Relaxed structures from a DFT study of randomly placed W atoms on Ta sites in Ta2N (P-3m1); 3.0 per 100 lattice sites, or 5% of the Ta sites

They can include metastable forms, forms that only their symmetry keeps from distorting, and reference structures, such as a clean host or a free molecule. Many lattices were held, and may come from another functional. Learned potentials proposed many of the starting structures, and made any amorphous part.

A periodic cell (66 N, 126 Ta and 6 W atoms), relaxed in PBEsol with the lattice free:
198
Lattice="6.1447 -5.3218 9.6201 9.2187 10.6549 -0.0048 -7.6884 8.0012 9.623" pbc="T T T"
Ta 0.011 1.771 1.22
Ta 4.627 4.428 1.217
Ta 7.689 9.77 1.219
Ta 6.172 7.069 1.251
Ta 1.536 0.903 3.588
Ta 4.611 0.896 3.576
Ta 0.002 3.565 3.587
Ta 3.083 3.56 3.585
Ta 6.178 3.591 3.565
Ta 1.539 6.226 3.588
Ta 4.625 6.211 3.575
W 7.679 6.231 3.604
Ta 3.078 8.891 3.599
Ta 6.147 8.88 3.593
Ta 9.211 8.879 3.582
Ta 4.61 11.538 3.595
Ta 7.692 11.557 3.566
N 3.075 0.004 4.804
N -1.541 2.666 4.816
N 1.541 2.676 4.81
N 4.63 2.678 4.799
N 7.688 2.673 4.808
N -0.002 5.334 4.815
N 3.08 5.336 4.812
N 6.129 5.328 4.818
N 9.24 5.32 4.81
N 1.534 7.998 4.812
N 4.613 7.978 4.806
N 7.684 8.018 4.81
N 10.763 8.005 4.8
N 3.055 10.671 4.806
N 6.162 10.66 4.802
N 9.213 10.654 4.805
N 4.601 13.313 4.815
Ta 1.538 -0.885 6.031
Ta 4.615 -0.886 6.034
Ta 0.002 1.781 6.035
Ta 3.078 1.775 6.027
Ta 6.151 1.779 6.027
Ta -1.543 4.443 6.04
Ta 1.535 4.444 6.036
Ta 7.687 4.453 6.023
Ta -0.01 7.112 6.031
Ta 3.083 7.119 6.033
Ta 6.149 7.117 6.022
Ta 9.214 7.104 6.015
Ta 12.292 7.106 6.026
Ta 1.544 9.774 6.03
W 4.607 9.764 6.012
Ta 7.664 9.788 6.049
Ta 3.068 12.414 6.041
Ta 6.133 12.416 6.034
Ta 4.604 15.094 6.035
Ta 4.604 4.434 6.05
Ta 3.074 -1.766 8.394
Ta 6.148 -1.761 8.397
Ta 1.538 0.903 8.397
Ta 4.61 0.9 8.392
Ta 7.681 0.899 8.399
Ta -3.079 3.548 8.386
Ta -0.008 3.567 8.395
Ta 3.067 3.564 8.401
Ta 6.149 3.562 8.393
Ta 9.224 3.559 8.398
Ta 12.3 3.55 8.403
Ta -4.612 6.225 8.417
Ta -1.561 6.229 8.413
Ta 1.527 6.231 8.397
Ta 4.607 6.223 8.394
Ta 7.685 6.225 8.391
Ta 10.758 6.223 8.391
Ta 13.832 6.224 8.391
Ta -3.088 8.879 8.393
Ta 0.002 8.89 8.361
Ta 3.08 8.905 8.374
Ta 6.131 8.896 8.376
Ta 9.214 8.892 8.39
Ta 4.598 11.546 8.386
Ta -1.542 11.562 8.395
Ta 1.513 11.569 8.415
Ta 7.683 11.553 8.399
Ta -0.004 14.21 8.409
Ta 3.075 14.227 8.387
N 4.613 -2.657 9.619
N 7.701 -2.658 9.61
N 3.073 0.006 9.623
N 6.144 0.009 9.624
N 9.225 -0.003 9.617
N -1.544 2.682 9.629
N 1.525 2.675 9.625
N 4.611 2.673 9.622
N 7.686 2.666 9.625
N 10.773 2.65 9.629
N -3.085 5.306 9.626
N -0.012 5.34 9.621
N 3.065 5.342 9.62
N 6.147 5.334 9.619
N 9.22 5.334 9.62
N 12.294 5.332 9.616
N -7.668 8.004 9.619
N -4.639 8.011 9.616
N -1.526 8.022 9.612
N 1.524 8.016 9.613
N 4.596 8.002 9.614
N 7.674 8 9.613
N 10.753 7.999 9.616
N -0.022 10.643 9.616
N -3.077 10.653 9.612
N 3.057 10.662 9.616
N 6.137 10.664 9.616
N 9.22 10.663 9.62
N -1.555 13.336 9.621
N 1.548 13.34 9.626
N 4.6 13.327 9.625
N 0.002 15.985 9.632
N 3.051 15.975 9.636
Ta 4.61 -0.887 10.847
Ta 7.69 -0.891 10.835
Ta 3.069 1.785 10.847
Ta 6.146 1.779 10.849
Ta 9.23 1.771 10.848
Ta 7.682 4.442 10.846
Ta 10.76 4.438 10.843
Ta 1.529 4.452 10.847
Ta 4.601 4.451 10.846
Ta -6.132 7.108 10.844
W -3.077 7.106 10.809
Ta -0.026 7.117 10.848
Ta 3.056 7.118 10.842
Ta 6.135 7.112 10.837
Ta 9.216 7.108 10.846
Ta 12.294 7.107 10.843
Ta -4.605 9.756 10.846
Ta -1.547 9.766 10.843
Ta 1.516 9.783 10.846
Ta 4.597 9.773 10.846
Ta 7.671 9.77 10.838
Ta 10.75 9.774 10.844
W -0.007 12.422 10.83
Ta 3.053 12.43 10.841
Ta 6.137 12.436 10.847
Ta -0.008 1.782 10.852
Ta -1.552 4.46 10.853
Ta 1.503 15.068 10.876
Ta 4.605 15.107 10.852
Ta 3.069 -1.77 13.212
Ta 1.527 0.882 13.199
Ta 4.602 0.902 13.211
Ta 0.002 3.573 13.223
Ta 3.057 3.556 13.201
Ta 6.137 3.57 13.209
Ta -4.602 6.243 13.192
Ta -1.563 6.25 13.171
Ta 1.532 6.224 13.222
Ta 4.6 6.24 13.195
Ta 7.665 6.236 13.191
Ta -0.009 8.898 13.198
Ta 3.063 8.881 13.22
Ta 6.147 8.904 13.198
Ta 9.215 8.882 13.21
Ta 1.511 11.584 13.183
Ta 4.596 11.554 13.206
Ta 7.677 11.557 13.207
Ta 3.055 14.225 13.212
Ta 6.144 14.216 13.211
N 3.067 0.016 14.439
N -1.536 2.672 14.437
N 1.529 2.659 14.432
N 4.593 2.683 14.434
N -3.075 5.343 14.43
N 3.077 5.331 14.422
N 6.129 5.341 14.435
N -0.029 5.357 14.421
N -1.531 7.999 14.434
N 1.517 8.004 14.431
N 4.609 7.999 14.431
N 7.669 7.992 14.44
N 3.052 10.671 14.427
N 6.131 10.663 14.436
N 9.208 10.665 14.437
N 4.599 13.328 14.43
Ta -1.528 4.453 15.65
W 1.539 4.461 15.634
W 3.051 7.084 15.641
Ta 0.005 1.795 15.663
Ta 3.052 1.799 15.667
Ta 4.571 4.464 15.661
Ta 0.018 7.096 15.657
Ta 6.113 7.108 15.665
Ta 4.591 9.748 15.656
Ta 1.531 9.764 15.654
Ta 7.67 9.768 15.659
Ta 3.077 12.431 15.672
Ta 6.142 12.434 15.654
Ta 0 3.584 17.984
Ta 1.554 6.229 17.985
Ta 3.062 8.892 17.996
Ta 7.679 11.556 18.023

A periodic cell (66 N, 126 Ta and 6 W atoms), relaxed in PBEsol with the lattice free:
198
Lattice="10.7519 7.9676 -0.0188 -4.6281 7.9762 9.6491 7.6733 -7.9786 9.62" pbc="T T T"
Ta 3.088 1.768 1.225
Ta 4.629 4.419 1.222
Ta 7.696 4.416 1.23
Ta 9.223 7.081 1.203
Ta 3.064 -1.79 3.597
Ta 1.529 0.88 3.591
Ta 4.606 0.88 3.586
Ta 7.682 0.887 3.569
Ta -0.015 3.546 3.593
Ta 3.062 3.543 3.588
Ta 6.132 3.54 3.585
Ta 9.204 3.523 3.566
Ta 4.593 6.205 3.589
Ta 7.667 6.192 3.577
Ta 10.732 6.197 3.558
Ta 9.202 8.855 3.571
N 4.624 -2.654 4.804
N 3.069 -0.005 4.813
N 6.142 -0.01 4.814
N 9.219 -0.005 4.813
N 7.675 2.649 4.812
N 10.758 2.643 4.81
N 1.529 2.658 4.819
N 4.606 2.65 4.819
N -0.015 5.316 4.821
N 3.062 5.323 4.821
N 6.136 5.312 4.81
N 9.219 5.3 4.804
N 12.27 5.307 4.8
N 4.597 7.979 4.816
N 7.674 7.969 4.804
N 10.747 7.96 4.801
N 9.201 10.624 4.805
Ta 6.114 -3.561 6.041
Ta 4.597 -0.908 6.038
Ta -0.007 1.768 6.046
Ta 3.069 1.768 6.044
Ta 9.212 1.763 6.049
Ta 12.322 1.763 6.031
Ta 1.527 4.433 6.048
Ta 4.605 4.432 6.043
Ta 7.681 4.426 6.03
Ta 10.769 4.42 6.032
W 13.835 4.402 6.004
Ta -0.02 7.087 6.049
Ta 6.141 7.086 6.036
Ta 9.216 7.077 6.035
Ta 12.293 7.058 6.025
Ta 7.666 9.741 6.035
Ta 7.682 -0.878 6.051
Ta 6.154 1.761 6.051
Ta -1.552 4.432 6.051
Ta 3.063 7.105 6.058
Ta 4.585 9.745 6.057
Ta 15.341 3.52 8.35
Ta 7.681 -4.43 8.397
Ta 3.062 -1.794 8.379
Ta 6.147 -1.763 8.396
Ta 9.207 -1.761 8.388
Ta 12.295 -1.778 8.37
Ta 1.522 0.877 8.402
Ta 4.614 0.875 8.397
W 7.67 0.88 8.413
Ta 10.724 0.878 8.388
Ta 13.831 0.853 8.351
Ta 16.889 0.879 8.369
Ta -0.017 3.544 8.41
Ta 3.057 3.537 8.409
Ta 6.138 3.522 8.399
Ta 9.19 3.528 8.389
Ta 12.28 3.538 8.374
Ta -1.552 6.203 8.411
Ta 1.53 6.218 8.407
Ta 4.582 6.202 8.387
Ta 7.652 6.198 8.39
Ta 10.727 6.198 8.389
Ta 0.003 8.857 8.408
W 3.062 8.86 8.431
Ta 6.095 8.858 8.405
Ta 9.188 8.855 8.391
Ta 4.577 11.485 8.412
Ta 7.666 11.517 8.384
Ta 6.121 14.164 8.403
N 6.138 -5.314 9.617
N 9.22 -5.322 9.618
N 4.606 -2.67 9.611
N 7.682 -2.656 9.623
N 10.76 -2.658 9.61
N 13.828 -2.681 9.606
N 3.067 -0.017 9.618
N 6.121 -0.016 9.628
N 9.229 -0.015 9.623
N 12.286 -0.006 9.6
N 15.359 -0.013 9.599
N 1.522 2.649 9.634
N 4.6 2.648 9.629
N 13.817 2.634 9.591
N 7.67 2.672 9.628
N 10.746 2.653 9.611
N -0.009 5.319 9.637
N 3.06 5.322 9.636
N 6.126 5.316 9.626
N 9.194 5.304 9.617
N 12.277 5.306 9.605
N 4.607 7.948 9.633
N -4.625 7.976 9.646
N -1.544 7.976 9.641
N 1.51 7.964 9.642
N 7.65 7.972 9.621
N 10.736 7.974 9.615
N -0.003 10.622 9.644
N 3.045 10.646 9.637
N 6.136 10.632 9.628
N 9.193 10.624 9.623
N 4.588 13.271 9.632
N 7.658 13.278 9.629
Ta 7.682 -6.205 10.846
Ta 6.142 -3.549 10.846
Ta 9.223 -3.545 10.847
Ta 7.681 -0.881 10.841
Ta 13.83 -0.896 10.834
Ta 6.143 1.76 10.845
Ta 9.209 1.764 10.834
Ta 12.289 1.762 10.831
Ta 15.358 1.761 10.828
Ta 10.743 4.424 10.841
Ta 13.819 4.412 10.83
Ta 9.207 7.085 10.845
Ta 12.275 7.076 10.837
W 4.588 9.734 10.838
Ta 4.59 -0.905 10.865
Ta 10.771 -0.898 10.856
Ta 3.066 1.762 10.857
Ta -1.55 4.424 10.876
Ta 1.529 4.426 10.866
Ta 4.599 4.427 10.857
Ta 7.671 4.438 10.871
Ta -3.086 7.084 10.874
Ta -0.02 7.078 10.886
Ta 3.073 7.108 10.855
Ta 6.131 7.095 10.876
Ta 1.554 9.736 10.863
Ta 7.649 9.742 10.859
Ta 10.739 9.74 10.851
Ta 6.122 12.378 10.863
Ta 6.113 -1.77 13.215
Ta 9.192 -1.773 13.211
Ta 1.502 0.905 13.219
Ta 4.574 0.893 13.223
Ta 7.649 0.884 13.213
Ta 10.725 0.882 13.205
Ta 13.8 0.881 13.201
Ta -0.039 3.54 13.249
Ta 6.12 3.544 13.22
Ta 9.184 3.53 13.202
Ta 12.255 3.543 13.205
Ta 15.33 3.539 13.2
Ta 3.049 3.556 13.213
Ta 1.522 6.207 13.214
Ta 4.586 6.199 13.233
Ta 7.656 6.208 13.232
Ta 10.713 6.196 13.201
Ta 13.785 6.204 13.204
Ta 9.187 8.842 13.213
Ta 6.092 8.87 13.194
Ta 7.651 11.52 13.216
N 4.576 -2.656 14.448
N 6.115 0.003 14.447
N 9.19 -0.001 14.443
N 10.728 2.665 14.443
N 13.792 2.652 14.435
N 9.193 5.311 14.441
N 12.256 5.326 14.436
N 7.642 7.998 14.44
N 10.734 7.975 14.435
N 9.174 10.613 14.439
N 3.029 0.007 14.455
N 1.513 2.668 14.459
N 4.573 2.662 14.46
N 7.662 2.657 14.452
N 3.034 5.317 14.471
N 6.123 5.311 14.454
Ta 4.577 -0.882 15.674
Ta 3.023 1.777 15.688
Ta 6.121 1.776 15.675
Ta 9.208 1.769 15.684
Ta 4.586 4.434 15.687
Ta 7.675 4.444 15.673
Ta 13.794 4.428 15.66
Ta 10.719 4.455 15.67
Ta 6.15 7.089 15.673
W 9.205 7.114 15.66
Ta 12.23 7.107 15.67
W 10.701 9.744 15.657
Ta 4.586 0.88 18.037
Ta 6.123 3.54 18.04
Ta 9.194 3.52 18.015
Ta 10.724 6.182 18.017

A periodic cell (66 N, 126 Ta and 6 W atoms), relaxed in PBEsol with the lattice free:
198
Lattice="-6.1407 5.3216 9.6368 -10.7488 -7.9798 -4.8149 3.0764 -10.6466 9.6308" pbc="T T T"
Ta -10.716 -9.772 -1.238
Ta -12.281 -7.104 -1.223
Ta -9.203 -7.114 -1.235
Ta -7.679 -4.435 -1.23
Ta -4.607 -4.43 -1.228
N -9.222 -10.636 0.001
N -10.737 -7.994 -0.002
N -7.681 -7.973 -0.004
N -12.289 -5.328 0
N -9.211 -5.331 -0.004
N -6.143 -5.324 -0.005
N -4.601 -2.655 -0.002
Ta -7.676 -11.533 1.206
Ta -9.2 -8.868 1.233
Ta -6.149 -8.88 1.21
Ta -10.747 -6.208 1.225
Ta -7.671 -6.198 1.244
Ta -4.605 -6.21 1.224
Ta -9.212 -3.549 1.226
Ta -6.14 -3.546 1.227
Ta -3.066 -3.543 1.223
Ta -4.613 -0.888 1.243
Ta -1.533 -0.875 1.213
Ta -7.698 -15.082 3.594
Ta -9.21 -12.426 3.595
Ta -6.138 -12.414 3.571
Ta -10.746 -9.758 3.592
Ta -7.681 -9.762 3.588
Ta -4.607 -9.757 3.588
Ta -12.286 -7.092 3.605
Ta -9.216 -7.1 3.596
Ta -6.143 -7.099 3.588
Ta -3.069 -7.094 3.583
Ta -13.819 -4.428 3.598
Ta -10.753 -4.433 3.594
Ta -7.682 -4.433 3.594
Ta -4.602 -4.436 3.594
Ta -1.509 -4.434 3.581
Ta -9.215 -1.768 3.595
Ta -6.141 -1.78 3.577
Ta -3.065 -1.771 3.589
Ta -4.609 0.897 3.6
N -6.152 -15.966 4.813
N -7.665 -13.306 4.814
N -4.617 -13.311 4.818
N -9.209 -10.651 4.823
N -6.145 -10.649 4.818
N -3.07 -10.642 4.812
N -13.817 -7.97 4.834
N -10.749 -7.984 4.826
N -7.682 -7.991 4.822
N -4.603 -7.985 4.818
N -1.524 -7.979 4.813
N -15.356 -5.313 4.824
N -12.292 -5.321 4.832
N -9.212 -5.32 4.82
N -6.143 -5.322 4.817
N -3.055 -5.32 4.814
N -0.004 -5.326 4.812
N -16.874 -2.665 4.822
N -13.826 -2.651 4.821
N -10.759 -2.662 4.823
N -7.676 -2.652 4.822
N -4.603 -2.651 4.819
N -1.519 -2.662 4.813
N -9.212 0.009 4.822
N -6.134 -0.011 4.817
N -3.07 0 4.82
Ta -7.696 -16.843 6.036
Ta -6.163 -14.197 6.048
Ta -7.676 -11.554 6.046
Ta -4.604 -11.534 6.045
Ta -1.535 -11.535 6.041
Ta -6.139 -8.874 6.046
Ta -3.064 -8.871 6.044
Ta -10.744 -6.205 6.046
Ta -7.675 -6.211 6.047
Ta -4.605 -6.207 6.042
Ta 1.547 -6.191 6.029
Ta -9.211 -3.545 6.048
Ta -6.137 -3.543 6.047
Ta -3.064 -3.547 6.043
Ta -13.825 -0.878 6.047
Ta -10.748 -0.884 6.046
Ta -7.664 -0.869 6.048
Ta -1.524 -0.893 6.045
W -6.136 1.774 6.025
Ta -3.082 1.775 6.049
W -9.215 -14.176 6.052
Ta -10.74 -11.536 6.058
Ta -12.268 -8.88 6.065
Ta -9.222 -8.88 6.061
Ta 0.016 -8.871 6.051
Ta -13.833 -6.201 6.079
Ta -1.536 -6.216 6.057
Ta -15.339 -3.55 6.068
Ta 0.008 -3.563 6.05
Ta -12.294 -3.55 6.063
Ta -4.61 -0.873 6.05
Ta -10.715 -15.066 8.375
Ta -7.676 -15.079 8.398
Ta -12.282 -12.399 8.41
Ta -9.215 -12.415 8.392
Ta -6.134 -12.417 8.404
Ta -3.065 -12.416 8.402
Ta 0.007 -12.396 8.4
W -10.747 -9.754 8.428
Ta -7.694 -9.764 8.401
Ta -4.602 -9.757 8.404
Ta -1.51 -9.752 8.401
W 1.541 -9.775 8.397
Ta -13.805 -9.746 8.407
W -15.338 -7.072 8.427
Ta -12.296 -7.095 8.401
Ta -9.225 -7.114 8.404
Ta -6.14 -7.095 8.407
Ta -3.063 -7.091 8.406
Ta 0.025 -7.103 8.411
W -13.827 -4.455 8.426
Ta -10.765 -4.44 8.405
Ta -7.68 -4.437 8.406
Ta -4.607 -4.431 8.406
Ta -1.537 -4.425 8.397
Ta -12.293 -1.788 8.41
Ta -9.213 -1.772 8.406
Ta -6.139 -1.775 8.411
Ta -3.07 -1.764 8.417
Ta -7.662 0.899 8.396
Ta -4.614 0.901 8.397
Ta -6.146 3.554 8.402
N -10.747 -13.309 9.626
N -7.674 -13.303 9.624
N -4.6 -13.307 9.633
N -12.306 -10.653 9.639
N -9.193 -10.666 9.631
N -6.144 -10.642 9.628
N -3.057 -10.638 9.628
N -0.006 -10.646 9.634
N -13.791 -7.993 9.634
N -10.759 -7.965 9.63
N -7.676 -7.992 9.629
N -4.601 -7.984 9.632
N -1.522 -7.981 9.632
N 1.539 -7.986 9.632
N -12.263 -5.345 9.634
N -9.218 -5.329 9.629
N -6.139 -5.32 9.636
N -3.062 -5.323 9.635
N -0.008 -5.315 9.632
N -10.747 -2.663 9.632
N -7.678 -2.664 9.633
N -1.532 -2.664 9.642
N -4.604 -2.65 9.644
N -9.205 0.008 9.628
N -6.14 -0.001 9.634
N -7.675 2.667 9.632
Ta -10.742 -11.531 10.842
Ta -9.215 -8.885 10.844
Ta -9.205 -14.195 10.86
Ta -7.661 -11.543 10.874
Ta -4.599 -11.53 10.861
Ta -12.261 -8.885 10.866
Ta -6.137 -8.873 10.86
Ta -3.061 -8.869 10.862
Ta 0.023 -8.866 10.852
Ta -10.735 -6.212 10.888
Ta -7.674 -6.217 10.859
Ta -4.599 -6.211 10.864
Ta -1.511 -6.214 10.861
Ta -9.214 -3.552 10.861
Ta -3.072 -3.553 10.864
Ta -6.141 -3.548 10.865
Ta -7.679 -0.887 10.859
Ta -4.606 -0.871 10.875
Ta -6.138 1.771 10.872
Ta -12.301 -12.414 13.223
Ta -9.217 -12.416 13.222
Ta -10.753 -9.757 13.222
Ta -7.674 -9.755 13.221
Ta -4.592 -9.75 13.235
Ta -9.214 -7.1 13.226
Ta -6.149 -7.088 13.211
Ta -3.064 -7.103 13.24
Ta -7.673 -4.431 13.226
Ta -4.6 -4.437 13.228
Ta -6.127 -1.758 13.226
N -9.209 -10.643 14.45
N -1.502 -7.973 14.443
N -7.664 -7.989 14.456
N -4.615 -7.968 14.451
N -6.136 -5.327 14.46
N -3.059 -5.323 14.456
N -4.594 -2.652 14.45
Ta -9.211 -8.87 15.679
Ta -6.115 -8.867 15.683
Ta -4.593 -6.215 15.689
Ta -1.525 -6.228 15.674
Ta -3.091 -3.561 15.705
